Relaxed structures: Be3Tl on amorphous Al2O3

The learned potential PET-MAD made the oxide and the electrode by melting and quenching. DFT then relaxed the atoms toward forces of 0.1 eV/Å.

A periodic stack of oxide and electrode (Al58Be68O87Tl23), relaxed in r2SCAN:
236
Lattice="10.5 0 0 0 10.5 0 0 0 27.3151" pbc="T T T"
Al 10.202 3.42 0.321
O 2.173 6.066 0.428
O 7.181 5.962 0.523
Al 0.517 6.474 0.545
O 9.357 1.964 1.041
O 1.501 3.307 0.986
O 4.662 1.645 1.126
O 4.296 4.615 1.156
O 10.158 5.06 1.239
O 2.896 9.627 1.226
Al 7.562 1.826 1.305
O 6.745 3.452 1.264
O 6.925 0.173 1.473
Al 10.185 0.435 1.476
Al 5.179 10.345 1.487
Al 7.563 9.028 1.663
O 0.563 7.75 1.841
O 5.74 8.592 1.831
Al 5.121 3.221 1.925
Al 3.025 5.609 1.864
O 1.139 1.083 2.194
Al 7.218 6.003 2.301
Al 2.121 8.429 2.306
O 9.249 9.654 2.31
O 3.332 7.223 2.64
O 8.091 7.518 2.575
Al 1.607 2.925 2.701
Al 2.711 0.434 2.763
Al 9.86 4.835 2.966
O 4.433 0.009 3.11
O 7.731 1.969 3.137
O 8.14 4.732 3.101
Al 4.981 7.684 3.147
Al 9.727 7.975 3.094
O 5.732 6.096 3.24
O 2.345 4.729 3.268
O 2.938 2.073 3.501
O 0.077 3.341 3.518
O 5.586 3.453 3.608
O 1.87 9.572 3.678
O 10.199 6.26 3.851
Al 7.394 3.478 4.137
Al 8.156 1.026 4.567
O 9.933 0.661 4.712
Al 5.188 4.831 4.679
O 5.095 8.545 4.693
Al 5.122 10.339 4.742
O 10.185 8.427 4.794
Al 10.31 2.402 5.036
Al 2.647 5.129 5.025
Al 0.627 9.875 4.977
O 6.752 0.226 5.062
O 4.092 6.187 5.242
Al 3.056 2.217 5.297
O 8.581 2.69 5.328
O 6.778 4.723 5.434
O 3.764 3.817 5.475
Al 10.393 6.791 5.527
O 3.807 0.63 5.75
O 1.38 2.459 5.705
O 1.401 5.899 5.995
Al 4.795 7.556 6.13
O 9.069 6.455 6.63
O 1.307 9.898 6.574
Al 7.447 5.665 6.773
O 6.289 7.074 6.966
O 3.734 8.566 7.066
Al 3.003 10.22 7.213
Be 1.617 6.199 7.534
Be 0.676 9.362 7.949
Be 9.694 6.998 8.033
Be 6.311 7.381 8.513
Be 3.316 7.989 8.511
Tl 7.785 10.021 8.522
Tl 1.515 1.879 8.669
Be 1.046 7.505 8.893
Tl 7.299 4.623 9.188
Tl 4.742 0.33 9.446
Tl 3.786 3.793 9.363
Tl 0.331 4.716 9.409
Be 4.617 6.263 9.41
Be 2.563 6.285 9.666
Be 9.886 8.601 9.748
Be 1.745 9.293 9.791
Be 0.021 0.18 9.906
Tl 8.812 2.105 9.889
Be 5.264 8.161 10.135
Be 9.153 6.51 10.229
Be 7.568 8.131 10.557
Be 6.276 6.225 10.784
Be 0.942 7.321 11.024
Tl 5.898 2.733 11.326
Be 8.831 9.929 11.306
Be 4.222 6.513 11.499
Be 6.487 9.944 11.494
Tl 2.222 1.587 11.73
Be 0.535 9.49 11.678
Be 9.481 7.86 11.834
Tl 3.215 8.98 11.97
Be 7.904 6.386 12.232
Be 5.839 7.813 12.176
Tl 2.307 4.997 12.291
Be 10.208 5.976 12.358
Be 10.028 0.806 12.635
Tl 9.918 3.474 12.692
Be 7.696 8.62 12.785
Be 5.814 5.85 12.973
Be 4.368 0.511 13.146
Be 8.016 0.271 13.161
Be 0.706 7.827 13.301
Be 9.599 9.312 13.332
Be 6.319 1.549 13.738
Be 4.172 6.972 13.727
Be 6.192 9.859 13.687
Be 9.153 7.297 13.93
Be 1.002 10.062 13.867
Tl 3.846 2.895 14.22
Tl 7.161 4.132 14.196
Be 6.229 7.68 14.25
Be 8.343 2 14.377
Be 4.305 9.141 14.387
Be 9.648 0.334 14.787
Be 2.874 0.202 14.863
Be 2.276 8.648 14.989
Be 8.1 8.901 15.026
Be 5.032 0.555 15.17
Be 10.435 8.633 15.196
Be 5.716 5.807 15.273
Be 7.359 0.406 15.454
Tl 0.71 2.884 15.561
Tl 1.39 6.096 15.709
Be 5.986 9.247 15.69
Be 4.652 7.548 15.829
Be 1.036 10.398 15.936
Be 6.872 2.27 16.233
Be 6.898 7.395 16.239
Be 8.955 1.626 16.402
Be 3.962 9.563 16.445
Be 9.449 9.961 16.744
Tl 3.902 4.408 16.789
Be 6.619 4.434 16.819
Be 9.06 7.782 16.866
Be 7.498 9.259 17.205
Be 5.777 0.195 17.26
Tl 9.287 5.336 17.3
Tl 2.737 1.103 17.541
Be 5.749 6.214 17.473
Be 5.543 8.501 17.621
Be 8.199 3.188 17.841
Tl 0.925 8.603 17.928
Be 7.757 0.917 18.08
Tl 3.509 7.291 18.463
Be 7.223 7.486 18.46
Tl 10.351 1.279 18.635
Tl 5.767 2.438 18.774
Be 3.323 3.03 18.915
Be 7.055 5.128 18.965
Be 6.74 9.671 19.131
Be 9.16 7.976 19.154
O 2.587 3.723 20.07
Al 2.803 5.497 20.384
O 7.114 4.975 20.529
Al 8.853 4.268 20.636
O 9.47 8.061 20.693
O 6.715 9.826 20.765
O 3.895 9.014 20.934
Al 7.354 1.141 21.075
O 0.074 3.517 21.105
Al 7.657 8.239 21.059
O 8.261 2.669 21.233
O 1.712 6.78 21.16
O 0.844 1.231 21.529
Al 1.793 2.873 21.462
O 4.182 5.39 21.5
Al 5.908 5.707 21.557
Al 5.076 10.044 21.627
O 6.221 7.412 21.736
O 5.713 1.289 21.819
O 9.576 5.569 21.846
Al 0.01 7.078 21.757
Al 9.762 1.945 21.937
Al 2.896 8 21.915
O 8.686 0.506 22.311
O 2.983 1.786 22.46
O 1.746 9.159 22.593
Al 1.853 0.431 22.706
O 1.928 4.359 22.674
Al 0.124 4.432 22.846
O 8.046 8.394 22.878
Al 4.617 1.827 23.152
Al 3.474 5.091 23.275
O 6.379 5.58 23.31
O 3.433 7.041 23.302
O 4.45 10.258 23.305
O 10.191 2.792 23.424
O 4.691 3.619 23.439
O 0.223 7.321 23.578
Al 6.768 7.332 23.582
Al 8.554 9.873 23.655
Al 6.189 4.114 24.232
Al 1.052 8.858 24.233
O 1.114 0.23 24.315
O 7.581 3.068 24.321
O 9.967 4.949 24.48
O 7.165 10.312 24.644
O 5.532 8.19 24.659
O 5.363 1.5 24.817
Al 9.592 6.6 24.826
O 9.732 9.19 24.839
Al 5.409 10.017 24.773
Al 9.373 3.247 24.937
O 3.472 5.46 25.078
O 7.811 6.891 25.112
Al 3.887 7.265 25.056
Al 7.372 1.506 25.189
O 9.147 1.38 25.315
O 2.516 8.578 25.517
Al 0.308 0.901 25.76
O 5.957 4.452 25.961
O 0.543 2.78 26.091
O 3.768 3.102 26.417
O 10.181 7.203 26.48
Al 9.374 8.835 26.527
O 2.081 0.87 26.586
Al 4.999 1.747 26.595
O 8.823 3.904 26.595
Al 4.306 4.962 26.575
O 4.904 6.801 26.603
Al 6.691 7.183 26.563
O 4.674 10.292 26.567
Al 2.922 9.849 26.743
O 6.806 1.801 26.827
Al 2.171 2.601 26.831
Al 7.237 4.317 27.141
O 7.771 8.555 27.228
O 10.334 10.186 27.163

A periodic stack of oxide and electrode (Al58Be68O87Tl23), relaxed in r2SCAN:
236
Lattice="10.5 0 0 0 10.5 0 0 0 28.1297" pbc="T T T"
O 1.494 2.416 0.072
Al 2.942 6.32 0.322
O 6.319 3.753 0.388
O 9.079 4.736 0.492
Al 0.493 0.883 0.582
O 6.357 6.229 0.629
Al 5.853 2.095 0.724
O 3.58 4.57 0.696
O 4.102 1.747 0.822
Al 3.659 0.001 0.979
O 1.834 10.237 0.99
Al 2.919 3.028 1.136
O 1.187 6.331 1.087
Al 1.186 8.256 1.22
Al 7.414 4.943 1.259
Al 5.758 7.877 1.275
O 9.861 8.553 1.356
Al 10.236 5.547 1.629
O 4.088 7.095 1.654
O 5.069 9.755 1.768
O 10.272 1.502 2.059
O 6.345 1.702 2.354
O 8.946 6.456 2.458
O 8.191 10.064 2.709
O 2.408 2.74 2.822
O 6.724 7.95 2.751
Al 8.581 8.28 2.834
Al 6.416 10.443 2.833
O 0.315 4.445 2.857
O 7.492 4.413 2.935
O 1.955 8.156 2.883
Al 0.63 2.724 3.021
Al 3.354 6.948 3.291
Al 9.34 0.743 3.544
Al 6.749 2.974 3.705
O 2.772 5.351 3.835
Al 8.213 5.81 4.007
O 7.988 1.763 4.227
O 5.004 3.298 4.239
Al 3.168 3.504 4.335
Al 1.162 8.691 4.348
O 0.004 1.918 4.413
Al 0.951 5.282 4.434
O 10.3 9.809 4.376
O 6.011 9.858 4.432
Al 6.187 7.959 4.541
O 8.459 7.697 4.571
O 4.298 7.689 4.673
O 6.533 6.149 4.777
O 9.631 5.234 4.993
O 1.034 7.028 5.077
O 1.54 3.799 5.312
O 7.135 3.616 5.6
O 2.184 9.445 5.563
O 3.483 2.05 5.7
Al 8.026 2.018 6.04
Al 0.502 2.49 5.982
Al 5.142 2.74 6.001
Al 3.523 8.418 6.136
Al 6.525 5.163 6.227
Al 6.047 10.185 6.179
Al 10.211 10.18 6.23
O 8.688 0.422 6.414
Al 8.331 7.753 6.37
O 6.728 8.509 6.38
O 6.264 1.427 6.461
Al 2.842 0.588 6.567
O 1.011 0.908 6.62
O 9.487 3.094 6.717
Al 9.395 4.869 6.726
O 4.338 9.907 6.678
O 9.995 8.431 6.84
O 5.074 4.353 6.868
O 8.003 5.998 6.948
Al 0.863 7.22 6.865
O 2.581 7.422 7.313
O 0.266 5.693 7.543
Be 4.416 4.673 8.22
Be 3.05 6.597 8.618
Be 0.909 5.282 8.943
Tl 2.83 2.306 9.051
Tl 5.499 7.23 9.385
Be 2.981 4.78 9.668
Tl 10.496 1.045 9.784
Tl 3.443 9.578 9.771
Tl 9.051 3.929 10.204
Tl 5.692 4.044 10.418
Tl 8.421 7.374 10.438
Be 1.285 4.029 10.64
Be 1.9 6.167 10.655
Tl 0.742 8.537 10.763
Tl 7.29 1.078 10.875
Tl 4.372 1.305 11.554
Be 3.026 4.7 12.02
Be 9.444 1.871 12.166
Tl 1.402 2.281 12.526
Tl 7.453 5.371 12.487
Be 0.087 10.436 12.535
Tl 3.627 7.145 12.589
Tl 6.345 8.561 12.615
Tl 0.251 5.726 12.687
Be 9.485 8.53 12.923
Be 8.463 10.468 13.144
Be 5.768 2.605 13.224
Be 4.998 4.691 13.187
Be 3.546 3.111 13.488
Be 1.037 8.599 13.519
Be 7.85 2.091 13.611
Be 6.33 0.476 13.661
Tl 3.015 10.023 13.693
Be 9.398 3.584 13.85
Be 9.788 1.492 14.235
Be 4.512 1.384 14.606
Be 3.395 4.976 14.552
Be 10.057 9.841 14.552
Be 7.122 3.982 14.662
Be 7.712 6.35 14.845
Be 8.187 8.656 14.809
Be 4.909 3.52 15.041
Be 10.254 7.779 15.085
Be 6.459 1.928 15.224
Be 8.129 0.352 15.401
Be 0.551 2.818 15.447
Be 5.623 5.524 15.397
Tl 2.387 6.989 15.573
Be 2.955 2.665 15.682
Be 8.515 2.497 15.827
Tl 10.191 5.3 15.85
Be 5.619 10.424 15.944
Be 6.436 7.509 15.997
Be 10.142 0.899 16.192
Be 1.323 9.726 16.16
Be 3.376 0.509 16.274
Be 8.597 7.382 16.548
Be 9.549 9.371 16.5
Be 4.915 1.987 16.635
Be 6.432 3.569 16.722
Be 7.414 9.206 16.788
Be 1.486 1.507 16.918
Be 7.202 5.598 16.912
Be 3.401 8.976 17.068
Be 6.868 1.463 17.281
Be 5.191 6.644 17.593
Be 5.475 8.769 17.553
Be 8.628 0.417 17.826
Be 3.276 2.057 17.947
Be 4.763 0.273 18.022
Be 0.176 0.031 18.139
Be 7.072 7.49 18.146
Be 2.387 0.02 18.247
Tl 0.962 4.149 18.34
Tl 3.971 4.609 18.421
Be 8.813 8.814 18.39
Be 7.758 3.286 18.5
Tl 1.421 7.627 18.549
Be 5.554 2.476 18.616
Be 6.827 9.916 18.761
Be 6.599 5.131 19.03
Be 1.46 1.698 19.093
Be 3.963 8.918 19.163
Tl 9.065 6.487 19.392
Be 7.331 1.382 19.46
Al 9.755 2.138 19.8
Be 8.719 10.368 19.933
Be 1.037 0.089 20.183
Be 8.896 4.26 20.299
Be 6.545 3.304 20.372
Tl 3.851 1.471 20.546
O 3.647 8.461 20.604
O 9.805 3.38 21.264
O 1.007 9.623 21.345
O 6.549 7.287 21.507
O 8.801 10.104 21.501
Be 7.625 0.597 21.579
O 1.691 5.118 21.673
Al 6.251 5.323 21.684
Al 4.834 7.637 21.657
O 6.231 3.494 21.877
O 4.504 5.862 21.921
Al 2.631 9.18 22.045
Al 0.629 6.379 22.257
O 9.657 7.44 22.258
Al 10.049 9.213 22.304
Al 0.583 3.578 22.565
Al 3.215 4.843 22.701
Al 7.852 7.322 22.699
O 1.838 7.656 22.762
O 4.366 8.835 22.886
O 6.972 0.906 22.963
O 2.292 3.272 23.128
Al 5.922 2.481 23.328
O 7.264 5.729 23.303
O 0.036 5.109 23.486
O 2.479 10.408 23.455
O 10.346 2.072 23.745
O 7.832 8.644 23.762
O 4.617 3.891 23.872
O 10.39 9.725 23.967
O 4.597 1.366 24.09
Al 4.165 10.025 24.2
Al 7.18 10.129 24.237
O 3.092 5.834 24.296
Al 1.073 0.562 24.38
Al 3.341 2.591 24.42
O 7.36 3.138 24.35
Al 2.404 7.415 24.412
Al 8.801 2.14 24.575
Al 7.266 4.859 24.831
Al 10.489 5.624 25.13
O 0.76 7.214 25.194
O 8.246 0.588 25.311
O 1.938 1.78 25.343
O 3.296 8.662 25.25
O 5.75 9.86 25.278
Al 4.219 5.021 25.411
Al 10.392 8.794 25.5
O 8.803 5.278 25.699
O 3.362 3.589 26.041
O 5.943 4.99 26.009
O 1.111 9.956 26.133
O 0.598 4.433 26.379
O 9.021 2.633 26.451
Al 1.767 3.063 26.527
O 9.201 8.352 26.62
Al 2.603 9.218 26.751
Al 8.261 1.157 26.982
Al 9.416 4.224 26.987
O 3.976 6.098 26.975
Al 5.814 9.941 27.042
O 4.069 9.996 27.444
O 6.579 1.042 27.579
Al 5.291 5.124 27.774
O 2.249 7.984 27.924
O 9.405 0.283 27.98
O 6.865 8.89 28.119
Al 8.766 9.038 28.103

A periodic stack of oxide and electrode (Al58Be68O87Tl23), relaxed in r2SCAN:
236
Lattice="10.5 0 0 0 10.5 0 0 0 27.9665" pbc="T T T"
O 6.914 3.723 0.002
O 4.819 1.974 0.118
O 10.466 7.177 0.229
Al 5.238 3.71 0.36
O 4.148 7.73 0.53
Al 6.004 8.108 0.471
O 0.554 1.428 0.565
Al 2.416 5.212 0.569
O 5.851 9.852 0.616
Al 0.645 3.217 0.773
O 7.79 7.983 0.85
Al 5.748 0.912 1.276
O 0.738 9.362 1.276
Al 7.886 3.383 1.377
O 2.287 3.558 1.461
O 7.401 1.611 1.739
O 9.654 3.64 1.703
O 1.861 6.384 1.878
Al 0.48 7.603 1.929
Al 0.869 0.46 2.035
O 4.92 3.908 2.115
O 5.938 6.991 2.229
Al 4.104 7.524 2.339
O 7.545 4.712 2.513
Al 3.473 2.769 2.587
O 9.407 6.719 2.597
Al 7.778 7.594 2.619
O 4.708 1.32 2.677
Al 5.861 5.218 2.849
Al 8.197 0.516 2.878
O 2.23 1.163 2.883
O 3.698 9.054 2.881
O 9.96 0.493 3.061
Al 9.453 4.951 3.083
O 7.575 9.376 3.137
Al 3.597 0.134 3.403
O 3.712 6.263 3.529
Al 1.884 6.142 3.743
O 0.716 4.707 3.819
O 0.947 7.764 3.824
O 3.131 3.426 4.218
O 8.056 1.151 4.514
O 5.817 5.337 4.581
O 7.633 7.334 4.564
O 8.716 4.662 4.747
Al 9.982 0.63 4.873
Al 7.611 9.066 4.925
Al 1.407 3.381 4.976
O 3.783 0.118 5.145
O 10.44 2.339 5.063
Al 7.378 5.732 5.257
Al 4.229 6.102 5.338
Al 0.337 8.596 5.281
O 9.283 9.476 5.275
O 2.316 5.971 5.528
O 1.053 10.262 5.55
Al 6.927 1.353 5.843
Al 3.975 3.076 5.776
O 4.735 7.7 5.817
Al 9.317 3.464 5.884
O 6.42 10.055 5.882
O 5.603 2.472 6.072
Al 4.704 9.376 6.091
O 2.426 2.284 6.225
Al 2.486 0.485 6.383
O 4.364 4.648 6.532
O 0.243 4.346 6.594
O 0.109 7.436 6.616
O 8.181 2.361 6.713
Al 1.105 5.968 6.795
O 7.249 5.177 6.903
Al 5.839 4.109 7.429
O 3.584 9.893 7.441
Be 9.794 7.57 8.01
Be 7.997 2.553 8.226
Be 10.496 4.279 8.241
Be 7.962 5.28 8.34
Tl 8.56 9.881 8.844
Be 3.723 9.338 8.856
Tl 2.182 5.285 9.047
Tl 0.597 1.201 9.08
Tl 3.927 2.306 9.29
Be 4.01 6.945 9.429
Be 7.889 7.293 9.476
Be 6.674 3.74 9.578
Be 8.982 3.721 9.639
Be 9.715 5.969 9.588
Be 5.973 5.913 9.662
Tl 1.246 8.498 9.69
Be 5.761 8.074 9.93
Be 7.886 1.645 10.168
Be 0.649 3.564 10.203
Be 4.095 4.881 10.48
Be 7.82 5.311 10.525
Tl 5.736 0.294 10.631
Be 3.819 8.556 10.855
Be 7.531 8.826 11.112
Be 9.593 2.349 11.276
Be 2.658 6.726 11.279
Be 9.676 4.679 11.441
Be 4.786 6.701 11.382
Be 6.887 6.878 11.405
Be 8.962 6.946 11.393
Be 2.716 3.142 11.485
Be 7.768 3.452 11.503
Be 6.002 4.812 11.615
Be 1.714 4.904 11.725
Be 0.462 6.535 11.671
Tl 2.463 0.351 11.893
Be 5.742 8.476 12.242
Be 0.673 3.214 12.283
Tl 9.999 9.966 12.426
Be 7.947 1.561 12.506
Be 3.723 5.198 12.546
Be 7.973 5.372 12.713
Be 3.607 7.724 12.921
Be 7.799 7.885 13.017
Be 7.243 10.015 13.131
Tl 4.436 2.677 13.321
Be 9.155 3.347 13.271
Be 1.894 6.302 13.265
Be 0.204 4.982 13.389
Be 6.995 3.454 13.528
Be 9.586 6.759 13.544
Be 2.229 4 13.569
Tl 5.636 6.148 13.872
Be 6.388 1.337 14.017
Tl 4.27 9.93 14.126
Be 8.328 0.778 14.705
Tl 0.645 2.013 14.72
Be 8.978 4.902 14.722
Be 8.389 8.902 14.793
Be 7.854 6.771 14.975
Be 6.534 10.034 15.265
Be 8.206 3.031 15.374
Tl 2.879 7.005 15.395
Tl 10.264 7.256 16.097
Be 6.818 1.453 16.234
Be 5.039 8.465 16.233
Tl 4.806 3.857 16.336
Be 6.078 6.483 16.279
Be 7.185 8.268 16.411
Be 8 5.237 16.614
Be 8.174 10.152 16.667
Be 8.931 1.627 16.836
Tl 3.385 0.581 17.02
Be 9.637 3.686 16.988
Tl 0.323 10.386 17.269
Tl 1.801 3.726 17.351
Be 6.099 9.976 17.387
Be 4.172 6.793 17.485
Be 7.55 3.127 17.572
Be 5.963 7.879 18.105
Be 4.233 8.879 18.245
Be 7.323 0.972 18.289
Tl 1.762 7.793 18.46
Be 9.193 2.332 18.816
Tl 6.487 5.344 18.77
Tl 9.786 5.446 18.766
Tl 8.362 8.578 18.968
Tl 5.284 2.259 19.059
Be 3.629 4.434 19.363
Be 4.678 7.014 19.498
Be 5.905 9.848 19.461
O 9.392 2.139 20.344
O 2.841 4.47 20.807
O 4.383 7.234 21.02
O 5.769 9.821 21.031
Al 2.983 6.187 21.241
O 1.499 7.121 21.444
Al 8.344 2.994 21.495
Al 9.689 5.954 21.453
Al 10.153 1.1 21.612
O 1.362 1.853 21.699
O 0.271 9.901 21.74
O 8.266 4.741 21.819
Al 4.632 8.763 21.838
O 3.093 9.708 21.795
Al 1.585 8.78 21.934
Al 6.744 0.385 22.018
O 6.753 2.236 21.971
O 8.396 10.435 21.963
O 3.835 2.201 22.11
Al 2.333 3.325 22.068
O 9.201 7.39 22.34
Al 2.705 0.831 22.371
Al 5.299 3.026 22.621
Al 9.323 9.089 22.582
O 0.333 5.188 22.737
O 9.324 2.203 22.817
O 5.604 4.76 22.752
O 3.113 6.044 23.052
Al 7.319 5.115 23.294
O 5.874 0.136 23.544
Al 1.428 6.555 23.473
O 4.902 8.123 23.467
Al 4.803 6.241 23.739
O 1.406 8.343 23.658
O 2.393 3.41 23.876
O 2.046 0.538 23.975
Al 10.273 4.647 24.347
O 6.65 6.388 24.268
O 9.639 9.616 24.289
O 5.248 2.78 24.438
O 8.467 4.226 24.387
Al 8.956 2.462 24.512
Al 0.939 9.685 24.818
Al 6.038 1.266 24.878
Al 5.223 9.207 24.915
Al 1.541 1.977 25.035
O 0.058 3.032 25.029
Al 3.741 3.668 25.044
O 0.702 5.95 25.075
O 7.835 1.254 25.222
O 4.286 5.353 25.265
O 6.995 8.967 25.421
Al 8.476 10.006 25.576
Al 7.215 7.169 25.727
O 4.932 0.311 25.833
O 0.612 0.695 25.887
O 4.106 8.197 25.934
O 2.98 2.399 26.099
O 8.847 7.055 26.211
O 1.236 8.793 26.367
Al 0.697 6.319 26.827
Al 4.301 6.444 26.792
Al 3.79 1.038 26.982
O 6.063 6.903 27.034
O 9.297 9.739 27.127
O 2.431 6.643 27.181
Al 2.866 8.536 27.192
Al 0.678 10.293 27.447
O 0.902 4.638 27.637
Al 9.071 8.037 27.641
O 2.721 10.319 27.605
O 4.081 4.921 27.819

A periodic stack of oxide and electrode (Al58Be68O87Tl23), relaxed in r2SCAN:
236
Lattice="10.5 0 0 0 10.5 0 0 0 28.895" pbc="T T T"
Al 3.443 1.533 0.025
O 4.256 3.086 0.046
Al 9.041 5.638 0.345
Al 1.845 5.891 0.33
O 5.501 7.929 0.265
O 4.864 0.296 0.389
Al 4.222 9.164 0.504
O 8.564 3.932 0.706
Al 9.472 9.939 0.733
O 0.204 5.442 0.784
Al 6.549 0.376 0.883
Al 5.745 3.475 0.94
O 8.052 6.892 0.867
O 6.881 2.079 1.004
O 9.577 1.155 1.081
O 2.076 7.483 1.119
O 0.904 9.806 1.141
O 5.57 5.318 1.344
Al 0.963 1.279 1.427
Al 6.455 6.861 1.422
O 2.787 1.529 1.816
Al 8.589 2.488 1.796
O 2.328 4.971 1.928
O 3.854 9.204 2.249
Al 4.045 5.096 2.289
O 9.291 9.067 2.287
O 0.2 2.912 2.396
Al 0.61 4.652 2.359
O 6.602 10.067 2.514
O 4.664 3.522 2.702
Al 2.817 7.819 2.687
Al 0.444 9.434 2.881
O 4.087 6.655 3.146
O 6.74 7.469 3.123
Al 3.545 2.269 3.217
Al 7.817 8.933 3.248
O 0.751 0.583 3.255
O 7.862 2.417 3.365
Al 5.001 10.032 3.42
O 10.182 5.293 3.62
O 1.506 8.331 3.752
O 4.868 1.237 3.853
Al 0.58 2.129 3.991
O 2.183 2.923 4.281
Al 5.348 7.289 4.274
Al 6.523 2.01 4.42
O 5.002 8.899 4.689
O 8.712 9.336 4.743
O 2.117 5.988 5.019
O 10.037 1.749 5.335
Al 9.971 5.495 5.304
Al 1.52 7.545 5.447
O 7.138 0.84 5.536
O 6.211 3.366 5.522
Al 2.171 4.346 5.537
O 5.635 6.158 5.55
Al 8.792 0.476 5.633
O 10.278 7.205 5.793
O 8.357 5.196 5.964
O 0.469 4.191 6.115
Al 5.126 4.563 6.289
Al 9.12 8.446 6.29
O 3.558 4.027 6.442
O 2.084 8.593 6.644
Al 7.516 3.751 6.695
Al 7.081 6.268 6.651
Al 10.247 2.749 6.839
O 7.684 7.805 6.942
O 9.592 10.037 6.98
O 8.642 2.737 7.399
O 6.393 4.877 7.55
Tl 5.695 9.945 7.638
O 0.737 1.796 7.858
Be 2.167 8.925 8.059
Al 0.158 0.134 8.331
Tl 4.067 2.034 8.904
Tl 2.513 5.934 9.246
Be 1.296 1.999 9.335
Be 1.899 10.225 9.749
Tl 8.046 0.745 9.928
Be 2.55 8.288 10.232
Be 2.415 3.613 10.426
Tl 9.958 7.139 10.441
Be 0.201 0.676 10.779
Tl 4.369 10.018 10.967
Be 2.292 1.488 11.09
Be 0.56 2.881 11.252
Tl 7.091 8.449 11.261
Tl 8.602 3.845 11.45
Be 4.142 7.398 11.441
Be 1.062 9.259 11.43
Tl 5.993 5.557 11.461
Be 1.109 4.966 11.573
Be 3.338 5.199 11.737
Tl 4.939 2.594 11.954
Be 1.921 7.145 12.025
Be 9.547 9.783 12.079
Be 2.299 3.342 12.612
Tl 7.673 0.902 13.002
Be 0.152 8.345 13.105
Be 0.165 6.236 13.173
Be 5.071 8.304 13.248
Tl 0.509 1.327 13.335
Be 0.241 4.164 13.306
Be 3.724 6.635 13.396
Be 2.069 5.337 13.464
Be 3.914 4.321 13.79
Be 1.74 7.255 14.236
Be 8.87 9.128 14.194
Tl 4.496 0.016 14.406
Be 3.529 2.265 14.528
Be 9.082 5.434 14.742
Be 6.661 9.185 14.705
Be 1.996 3.699 14.943
Tl 6.009 6.228 14.875
Be 10.104 7.327 14.861
Be 10.053 3.401 15.098
Be 0.699 5.404 15.241
Be 3.75 8.024 15.188
Tl 7.137 3.385 15.343
Be 3.148 5.802 15.252
Tl 1.437 9.496 15.319
Be 6.827 0.86 15.387
Be 8.09 7.644 15.536
Be 0.972 1.711 15.787
Be 4.227 3.843 15.915
Be 7.991 9.785 16.248
Be 4.937 1.773 16.41
Be 9.728 8.631 16.513
Be 9.582 6.542 16.739
Be 2.651 2.534 16.786
Be 0.786 3.701 16.764
Be 9.574 2.409 16.919
Be 9.231 4.53 16.858
Be 5.94 10.42 16.931
Be 3.452 6.943 17.029
Be 10.073 0.182 17.122
Be 2.705 4.816 17.068
Be 3.77 9.173 17.213
Be 2.096 0.36 17.421
Be 7.847 1.096 17.404
Tl 6.373 7.948 17.628
Be 0.819 1.935 17.92
Be 0.913 8.88 17.989
Be 4.102 3.12 18.158
Be 4.309 0.635 18.289
Tl 5.959 4.851 18.401
Be 8.156 3.205 18.462
Be 10.187 3.588 18.624
Be 1.915 3.677 18.716
Be 8.789 5.435 18.736
Be 9.424 1.469 18.809
Tl 1.435 6.301 18.795
Be 0.728 0.234 19.194
Be 2.532 1.664 19.156
Tl 8.671 9.371 19.209
Be 2.744 9.829 19.18
Tl 6.394 1.899 19.698
Tl 4.188 7.301 19.808
Be 0.638 2.247 20.191
Be 3.53 3.283 20.206
Be 1.114 8.78 20.182
O 8.763 5.827 20.252
Tl 5.14 9.968 20.759
Be 2.127 0.567 20.897
Al 9.605 4.301 20.968
Al 9.539 7.021 21.259
O 0.365 8.224 21.433
O 10.475 2.74 21.565
O 3.715 3.67 21.696
O 0.079 5.585 21.902
O 8.348 7.838 22.346
O 8.477 0.635 22.443
O 2.233 0.936 22.441
O 8.36 3.808 22.367
O 6.198 5.916 22.355
Al 4.686 4.939 22.549
Al 9.169 2.186 22.643
Al 2.598 2.646 22.711
Al 1.477 5.506 22.973
Al 0.938 8.477 23.048
Al 8.555 9.533 23.007
Al 3.563 10.345 22.998
O 3.304 5.953 23.085
O 2.638 8.806 23.117
Al 7.213 4.755 23.285
Al 6.839 7.364 23.35
O 1.625 3.877 23.614
O 5.709 3.918 23.734
O 10.208 9.458 23.828
O 1.093 6.949 23.972
Al 3.447 7.497 24.027
O 5.195 7.784 24.038
O 7.225 9.121 24.126
O 3.532 2.435 24.2
O 9.356 2.264 24.447
O 7.647 6.067 24.479
O 4.117 10.258 24.709
Al 5.141 2.684 24.92
Al 5.638 9.353 24.851
O 6.497 1.657 25.335
Al 2.607 3.69 25.252
O 10.049 5.144 25.492
Al 8.184 1.476 25.615
Al 10.115 3.391 25.62
Al 10.301 9.463 25.585
O 2.263 5.403 25.733
Al 0.774 6.456 25.739
O 3.031 7.928 25.734
O 9.923 7.705 25.88
Al 8.609 6.389 25.988
O 1.23 2.762 26.054
O 4.219 3.642 26.143
O 1.262 10.209 26.205
O 8.82 10.347 26.163
Al 3.442 9.706 26.412
O 5.288 9.139 26.607
O 8.819 2.729 26.784
Al 1.67 1.28 26.934
O 4.931 6.231 26.919
Al 3.125 6.507 26.868
O 7.523 7.694 26.87
O 3.389 0.933 27.119
Al 5.833 7.638 27.369
Al 8.403 9.104 27.43
O 8.63 5.402 27.518
O 1.38 6.958 27.604
Al 4.623 4.427 27.658
Al 7.986 3.79 27.898
O 6.306 4.008 28.086
O 10.011 8.946 28.226
O 2.976 9.066 28.157
O 3.185 5.345 28.284
O 1.528 1.626 28.641
Al 1.303 8.548 28.663
O 7.766 9.973 28.849
